Relaxed structures from a DFT study of interstitial Ti at the Lomer edge dislocation in Si (Fd-3m)

They can include metastable forms and reference structures, such as a clean host or a free molecule. Learned potentials proposed many of the starting structures, and made any amorphous part.

The defect in the dipole's cell (Si560Ti, charge +1, net moment 3 μB), relaxed in r2SCAN:
561
Lattice="19.118 -19.3038 -1.9265 19.1181 19.3038 1.9234 0 0 15.3992" pbc="T T T"
Si 19.215 -17.233 0.011
Si 21.231 -15.856 0
Si 17.402 -15.832 0.003
Si 15.894 -11.679 -0.001
Si 19.628 -11.738 -0.002
Si 23.469 -11.732 -0.002
Si 12.127 -11.556 -0.001
Si 25.448 -10.37 -0.003
Si 10.195 -10.292 -0.001
Si 14.05 -10.292 -0.001
Si 17.783 -10.318 -0.001
Si 21.551 -10.345 -0.002
Si 8.275 -6.473 -0.001
Si 12.115 -6.472 -0.001
Si 15.825 -6.31 -0.001
Si 19.526 -6.195 -0.002
Si 23.388 -6.169 -0.003
Si 31.239 -6.053 -0.003
Si 27.332 -6.047 -0.003
Si 10.195 -5.238 -0.001
Si 6.493 -5.023 -0.001
Si 13.898 -5.023 -0.001
Si 17.575 -4.815 -0.002
Si 21.389 -4.807 -0.002
Si 33.303 -4.795 -0.002
Si 25.277 -4.741 -0.003
Si 29.287 -4.588 -0.003
Ti 33.656 -1.981 -0.001
Si 9.007 -1.245 -0.001
Si 11.388 -1.246 -0.001
Si 5.42 -0.765 0
Si 14.976 -0.765 -0.002
Si 1.559 -0.712 0
Si 18.845 -0.71 -0.002
Si 22.714 -0.667 -0.002
Si 35.952 -0.624 -0.002
Si 26.649 -0.548 -0.002
Si 31.766 -0.475 -0.003
Si 18.864 -18.58 1.931
Si 17.585 -14.479 1.928
Si 21.401 -14.489 1.926
Si 19.536 -13.102 1.925
Si 23.401 -13.132 1.924
Si 15.829 -12.99 1.925
Si 10.195 -9.012 1.924
Si 14.05 -9.009 1.924
Si 17.781 -8.983 1.924
Si 21.548 -8.955 1.923
Si 25.443 -8.937 1.923
Si 29.303 -8.935 1.924
Si 8.264 -7.747 1.924
Si 12.126 -7.746 1.924
Si 15.893 -7.622 1.924
Si 19.625 -7.561 1.923
Si 23.465 -7.57 1.923
Si 27.368 -7.489 1.925
Si 10.197 -3.993 1.924
Si 6.589 -3.723 1.925
Si 13.806 -3.723 1.924
Si 17.386 -3.46 1.923
Si 21.21 -3.437 1.923
Si 25.151 -3.345 1.922
Si 29.279 -3.136 1.923
Si 8.509 -2.477 1.924
Si 11.885 -2.478 1.924
Si 4.996 -2.097 1.925
Si 15.401 -2.098 1.923
Si 19.194 -2.052 1.923
Si 23.048 -2.019 1.923
Si 27.042 -1.894 1.924
Si 31.502 -1.918 1.94
Si 7.944 1.896 1.925
Si 12.449 1.894 1.924
Si 3.946 2.024 1.926
Si 16.449 2.021 1.923
Si 20.305 2.055 1.923
Si 24.099 2.102 1.924
Si 34.543 2.098 1.932
Si 27.609 2.496 1.935
Si 10.196 3.11 1.924
Si 6.05 3.345 1.924
Si 14.343 3.342 1.924
Si 18.288 3.438 1.924
Si 22.112 3.463 1.924
Si 25.687 3.735 1.928
Si 32.938 3.722 1.92
Si 29.305 4.003 1.929
Si 8.255 7.48 1.924
Si 12.129 7.48 1.924
Si 16.037 7.569 1.924
Si 19.879 7.564 1.924
Si 23.611 7.626 1.923
Si 27.38 7.749 1.923
Si 10.191 8.921 1.924
Si 14.055 8.93 1.924
Si 17.955 8.955 1.924
Si 21.722 8.987 1.923
Si 25.456 9.011 1.923
Si 23.683 12.994 1.923
Si 16.116 13.133 1.924
Si 19.98 13.109 1.924
Si 18.115 14.498 1.924
Si 21.933 14.489 1.924
Si 33.426 -3.416 2.007
Si 35.625 -2.001 1.955
Si 31.005 2.497 1.952
Si 21.224 -15.86 3.85
Si 17.394 -15.839 3.849
Si 15.894 -11.679 3.85
Si 19.629 -11.737 3.849
Si 23.469 -11.731 3.849
Si 12.128 -11.557 3.848
Si 25.448 -10.37 3.849
Si 10.196 -10.293 3.849
Si 14.05 -10.292 3.849
Si 17.783 -10.318 3.849
Si 21.552 -10.344 3.848
Si 8.276 -6.473 3.849
Si 12.116 -6.472 3.849
Si 15.825 -6.31 3.848
Si 19.527 -6.195 3.848
Si 23.39 -6.168 3.847
Si 27.338 -6.042 3.85
Si 10.195 -5.238 3.849
Si 6.494 -5.023 3.85
Si 13.898 -5.023 3.849
Si 17.576 -4.815 3.848
Si 21.39 -4.806 3.848
Si 25.28 -4.74 3.848
Si 9.006 -1.245 3.849
Si 11.387 -1.246 3.849
Si 14.976 -0.765 3.848
Si 18.846 -0.71 3.848
Si 22.716 -0.667 3.848
Si 26.655 -0.543 3.849
Si 31.956 -0.548 3.847
Si 7.55 0.545 3.849
Si 12.842 0.544 3.849
Si 16.783 0.668 3.848
Si 20.653 0.712 3.848
Si 24.522 0.768 3.848
Si 34.089 0.769 3.849
Si 28.111 1.246 3.848
Si 10.195 4.571 3.849
Si 6.172 4.741 3.85
Si 14.218 4.739 3.849
Si 18.11 4.808 3.849
Si 21.926 4.819 3.849
Si 33.022 5.023 3.847
Si 8.233 6.034 3.849
Si 12.156 6.033 3.849
Si 16.109 6.167 3.849
Si 19.973 6.197 3.849
Si 23.674 6.317 3.85
Si 27.387 6.477 3.85
Si 31.236 6.472 3.846
Si 17.958 10.346 3.849
Si 21.725 10.322 3.848
Si 25.458 10.294 3.848
Si 14.055 10.365 3.849
Si 16.036 11.728 3.848
Si 19.88 11.743 3.849
Si 23.615 11.682 3.848
Si 22.131 15.843 3.849
Si 18.32 15.868 3.842
Si 19.209 -17.238 3.853
Si 31.249 -6.054 3.853
Si 33.328 -4.789 3.915
Si 29.297 -4.58 3.855
Si 5.417 -0.764 3.85
Si 1.547 -0.706 3.853
Si 35.914 -0.636 3.86
Si 3.611 0.671 3.85
Si 30.493 1.239 3.854
Si 25.602 5.032 3.853
Si 29.311 5.247 3.854
Si 12.122 11.808 3.851
Si 20.328 17.254 3.851
Si 18.858 -18.587 5.773
Si 17.581 -14.483 5.773
Si 21.4 -14.49 5.773
Si 19.533 -13.105 5.773
Si 23.399 -13.133 5.772
Si 15.826 -12.992 5.774
Si 10.197 -9.013 5.774
Si 14.05 -9.009 5.774
Si 17.782 -8.983 5.773
Si 21.549 -8.954 5.772
Si 25.445 -8.936 5.773
Si 29.304 -8.933 5.774
Si 8.264 -7.748 5.774
Si 12.126 -7.746 5.774
Si 15.893 -7.622 5.773
Si 19.626 -7.561 5.773
Si 23.467 -7.569 5.773
Si 27.37 -7.487 5.774
Si 10.195 -3.993 5.774
Si 6.586 -3.722 5.774
Si 13.806 -3.723 5.774
Si 17.387 -3.46 5.773
Si 21.211 -3.436 5.773
Si 25.156 -3.342 5.772
Si 33.465 -3.325 5.788
Si 29.302 -3.11 5.774
Si 8.507 -2.477 5.774
Si 11.884 -2.478 5.774
Si 4.991 -2.097 5.775
Si 15.401 -2.098 5.773
Si 19.195 -2.053 5.773
Si 23.05 -2.02 5.773
Si 35.579 -2.013 5.772
Si 27.049 -1.893 5.773
Si 31.559 -1.895 5.775
Si 7.942 1.895 5.774
Si 12.449 1.894 5.774
Si 3.943 2.024 5.775
Si 16.449 2.021 5.773
Si 20.306 2.055 5.773
Si 24.101 2.101 5.774
Si 34.523 2.103 5.772
Si 27.62 2.481 5.773
Si 31.002 2.477 5.774
Si 10.195 3.109 5.774
Si 6.048 3.343 5.774
Si 14.343 3.341 5.774
Si 18.289 3.438 5.773
Si 22.114 3.462 5.773
Si 25.697 3.724 5.773
Si 32.924 3.723 5.772
Si 29.312 3.992 5.772
Si 8.255 7.48 5.775
Si 12.129 7.481 5.774
Si 16.037 7.569 5.774
Si 19.879 7.564 5.774
Si 23.611 7.627 5.775
Si 27.38 7.75 5.775
Si 10.191 8.921 5.776
Si 14.056 8.931 5.774
Si 17.954 8.956 5.774
Si 21.721 8.988 5.774
Si 25.456 9.012 5.774
Si 23.684 12.994 5.773
Si 16.129 13.127 5.774
Si 19.981 13.111 5.773
Si 18.12 14.504 5.774
Si 21.934 14.489 5.774
Si 19.208 -17.239 7.693
Si 21.224 -15.86 7.696
Si 17.394 -15.839 7.697
Si 15.894 -11.679 7.698
Si 19.629 -11.737 7.696
Si 23.469 -11.731 7.696
Si 12.128 -11.558 7.699
Si 25.448 -10.37 7.697
Si 10.196 -10.293 7.699
Si 14.05 -10.293 7.698
Si 17.783 -10.318 7.698
Si 21.552 -10.344 7.697
Si 8.275 -6.473 7.699
Si 12.116 -6.472 7.699
Si 15.825 -6.31 7.698
Si 19.527 -6.194 7.698
Si 23.392 -6.167 7.697
Si 27.344 -6.037 7.697
Si 31.268 -6.036 7.697
Si 10.195 -5.238 7.699
Si 6.493 -5.023 7.699
Si 13.898 -5.023 7.699
Si 17.576 -4.815 7.698
Si 21.391 -4.806 7.697
Si 25.283 -4.74 7.697
Si 33.335 -4.745 7.697
Si 29.305 -4.574 7.697
Si 9.005 -1.245 7.699
Si 11.386 -1.245 7.699
Si 5.416 -0.765 7.699
Si 14.976 -0.765 7.698
Si 1.546 -0.706 7.699
Si 18.846 -0.71 7.698
Si 22.717 -0.667 7.698
Si 35.911 -0.657 7.697
Si 26.658 -0.542 7.697
Si 31.961 -0.539 7.696
Si 7.549 0.545 7.699
Si 12.842 0.544 7.699
Si 3.61 0.67 7.699
Si 16.783 0.668 7.698
Si 20.654 0.712 7.698
Si 24.524 0.767 7.698
Si 34.098 0.769 7.696
Si 28.117 1.245 7.697
Si 30.499 1.246 7.698
Si 10.194 4.57 7.699
Si 6.171 4.741 7.699
Si 14.218 4.739 7.699
Si 18.111 4.808 7.698
Si 21.927 4.818 7.698
Si 25.606 5.026 7.698
Si 33.017 5.024 7.697
Si 29.313 5.237 7.697
Si 8.232 6.033 7.699
Si 12.156 6.033 7.699
Si 16.109 6.167 7.699
Si 19.974 6.197 7.698
Si 23.678 6.313 7.698
Si 27.392 6.472 7.698
Si 31.234 6.472 7.697
Si 17.959 10.346 7.699
Si 21.724 10.324 7.698
Si 25.458 10.296 7.698
Si 14.057 10.366 7.699
Si 16.039 11.729 7.703
Si 19.879 11.745 7.699
Si 23.614 11.683 7.698
Si 12.124 11.809 7.706
Si 22.123 15.845 7.699
Si 18.298 15.873 7.699
Si 20.315 17.254 7.699
Si 18.864 -18.58 9.616
Si 17.585 -14.479 9.618
Si 21.401 -14.489 9.619
Si 19.536 -13.103 9.621
Si 23.401 -13.132 9.621
Si 15.829 -12.99 9.622
Si 10.195 -9.012 9.623
Si 14.05 -9.009 9.623
Si 17.782 -8.983 9.623
Si 21.549 -8.955 9.622
Si 25.444 -8.937 9.621
Si 29.304 -8.933 9.62
Si 8.264 -7.747 9.624
Si 12.126 -7.746 9.623
Si 15.893 -7.622 9.623
Si 19.625 -7.561 9.622
Si 23.466 -7.569 9.621
Si 27.369 -7.488 9.619
Si 10.195 -3.993 9.624
Si 6.586 -3.722 9.624
Si 13.806 -3.722 9.623
Si 17.387 -3.46 9.622
Si 21.211 -3.436 9.622
Si 25.156 -3.342 9.621
Si 33.465 -3.325 9.606
Si 29.302 -3.111 9.62
Si 8.507 -2.477 9.623
Si 11.884 -2.478 9.624
Si 4.991 -2.098 9.624
Si 15.401 -2.098 9.623
Si 19.195 -2.053 9.623
Si 23.05 -2.02 9.622
Si 35.579 -2.013 9.622
Si 27.049 -1.893 9.621
Si 31.559 -1.895 9.618
Si 7.942 1.895 9.623
Si 12.449 1.894 9.623
Si 3.943 2.024 9.623
Si 16.449 2.021 9.623
Si 20.306 2.055 9.622
Si 24.101 2.101 9.622
Si 34.523 2.103 9.62
Si 27.62 2.481 9.62
Si 31.002 2.477 9.622
Si 10.195 3.109 9.623
Si 6.048 3.343 9.623
Si 14.343 3.341 9.623
Si 18.289 3.438 9.623
Si 22.114 3.462 9.623
Si 25.697 3.724 9.622
Si 32.924 3.723 9.622
Si 29.312 3.991 9.623
Si 8.254 7.48 9.623
Si 12.13 7.48 9.623
Si 16.037 7.569 9.623
Si 19.88 7.564 9.623
Si 23.611 7.627 9.621
Si 27.381 7.75 9.62
Si 10.191 8.92 9.623
Si 14.057 8.931 9.623
Si 17.955 8.955 9.623
Si 21.721 8.988 9.622
Si 25.456 9.012 9.622
Si 23.683 12.995 9.623
Si 16.115 13.139 9.624
Si 19.979 13.112 9.623
Si 18.115 14.5 9.623
Si 21.932 14.489 9.623
Si 19.216 -17.232 11.535
Si 21.231 -15.855 11.545
Si 17.402 -15.832 11.543
Si 15.894 -11.679 11.548
Si 19.628 -11.738 11.547
Si 23.468 -11.732 11.546
Si 12.127 -11.556 11.548
Si 25.447 -10.371 11.546
Si 10.195 -10.292 11.549
Si 14.05 -10.293 11.548
Si 17.783 -10.318 11.548
Si 21.551 -10.345 11.547
Si 8.275 -6.473 11.549
Si 12.116 -6.472 11.548
Si 15.825 -6.31 11.548
Si 19.527 -6.195 11.547
Si 23.39 -6.168 11.546
Si 31.249 -6.054 11.541
Si 27.337 -6.043 11.544
Si 10.195 -5.238 11.549
Si 6.494 -5.023 11.548
Si 13.898 -5.023 11.548
Si 17.576 -4.815 11.547
Si 21.39 -4.806 11.547
Si 33.327 -4.789 11.479
Si 25.28 -4.74 11.545
Si 29.296 -4.581 11.537
Si 9.006 -1.245 11.548
Si 11.387 -1.245 11.549
Si 5.417 -0.764 11.548
Si 14.976 -0.765 11.548
Si 1.548 -0.706 11.546
Si 18.846 -0.71 11.548
Si 22.716 -0.667 11.547
Si 35.913 -0.636 11.533
Si 26.655 -0.543 11.545
Si 31.956 -0.548 11.545
Si 7.55 0.545 11.548
Si 12.842 0.544 11.548
Si 3.611 0.671 11.548
Si 16.782 0.668 11.548
Si 20.653 0.712 11.547
Si 24.522 0.768 11.547
Si 34.089 0.769 11.543
Si 28.111 1.245 11.545
Si 30.493 1.238 11.542
Si 10.195 4.571 11.548
Si 6.172 4.741 11.548
Si 14.218 4.739 11.548
Si 18.111 4.808 11.548
Si 21.926 4.819 11.547
Si 25.602 5.032 11.542
Si 33.022 5.023 11.547
Si 29.311 5.246 11.541
Si 8.233 6.033 11.548
Si 12.156 6.033 11.548
Si 16.109 6.167 11.548
Si 19.974 6.197 11.548
Si 23.674 6.317 11.545
Si 27.388 6.477 11.546
Si 31.236 6.472 11.548
Si 17.959 10.346 11.548
Si 21.724 10.323 11.547
Si 25.458 10.294 11.547
Si 14.057 10.366 11.548
Si 16.039 11.729 11.544
Si 19.88 11.744 11.548
Si 23.615 11.682 11.547
Si 12.124 11.809 11.54
Si 22.123 15.845 11.548
Si 18.298 15.873 11.547
Si 20.315 17.254 11.546
Si 33.427 -3.416 13.387
Si 35.623 -2.003 13.439
Si 31.005 2.496 13.445
Si 18.898 -18.56 13.472
Si 17.582 -14.482 13.472
Si 21.4 -14.49 13.472
Si 19.534 -13.104 13.472
Si 23.4 -13.132 13.472
Si 15.828 -12.99 13.473
Si 10.195 -9.012 13.473
Si 14.05 -9.009 13.473
Si 17.781 -8.983 13.473
Si 21.548 -8.955 13.472
Si 25.443 -8.938 13.471
Si 29.302 -8.935 13.47
Si 8.263 -7.747 13.474
Si 12.126 -7.747 13.473
Si 15.893 -7.622 13.473
Si 19.625 -7.561 13.472
Si 23.465 -7.57 13.471
Si 27.368 -7.489 13.469
Si 10.197 -3.993 13.474
Si 6.589 -3.723 13.474
Si 13.806 -3.723 13.473
Si 17.386 -3.46 13.472
Si 21.21 -3.437 13.472
Si 25.151 -3.345 13.471
Si 29.278 -3.137 13.47
Si 8.509 -2.477 13.473
Si 11.885 -2.478 13.473
Si 4.996 -2.097 13.474
Si 15.401 -2.098 13.473
Si 19.194 -2.053 13.472
Si 23.048 -2.019 13.472
Si 27.042 -1.894 13.47
Si 31.502 -1.918 13.452
Si 7.944 1.896 13.473
Si 12.449 1.894 13.473
Si 3.946 2.024 13.473
Si 16.449 2.021 13.473
Si 20.305 2.055 13.472
Si 24.099 2.102 13.471
Si 34.543 2.098 13.461
Si 27.609 2.495 13.458
Si 10.196 3.11 13.473
Si 6.05 3.344 13.473
Si 14.343 3.341 13.473
Si 18.288 3.438 13.473
Si 22.112 3.463 13.473
Si 25.687 3.735 13.467
Si 32.938 3.721 13.474
Si 29.306 4.003 13.466
Si 8.255 7.48 13.472
Si 12.129 7.48 13.473
Si 16.037 7.569 13.473
Si 19.879 7.564 13.473
Si 23.611 7.627 13.472
Si 27.38 7.749 13.472
Si 10.191 8.921 13.471
Si 14.056 8.931 13.473
Si 17.954 8.956 13.473
Si 21.722 8.987 13.472
Si 25.456 9.011 13.472
Si 23.684 12.994 13.472
Si 16.129 13.127 13.473
Si 19.981 13.11 13.473
Si 18.12 14.504 13.473
Si 21.934 14.489 13.472
Si 7.553 0.546 15.398
Si 12.842 0.545 15.398
Si 3.617 0.673 15.399
Si 16.782 0.668 15.398
Si 20.652 0.713 15.397
Si 24.518 0.769 15.397
Si 34.093 0.808 15.397
Si 28.061 1.275 15.396
Si 30.427 1.355 15.399
Si 10.194 4.571 15.398
Si 6.172 4.741 15.398
Si 14.218 4.739 15.398
Si 18.111 4.808 15.398
Si 21.926 4.819 15.398
Si 25.604 5.029 15.397
Si 33.019 5.025 15.397
Si 29.312 5.241 15.397
Si 8.233 6.034 15.398
Si 12.156 6.033 15.398
Si 16.109 6.167 15.398
Si 19.974 6.197 15.398
Si 23.676 6.315 15.397
Si 27.39 6.475 15.397
Si 31.234 6.473 15.396
Si 17.958 10.347 15.399
Si 21.724 10.322 15.398
Si 25.458 10.295 15.397
Si 14.054 10.365 15.399
Si 16.036 11.728 15.399
Si 19.88 11.743 15.398
Si 23.614 11.682 15.397
Si 12.122 11.807 15.396
Si 22.131 15.843 15.397
Si 18.32 15.868 15.404
Si 20.328 17.254 15.395
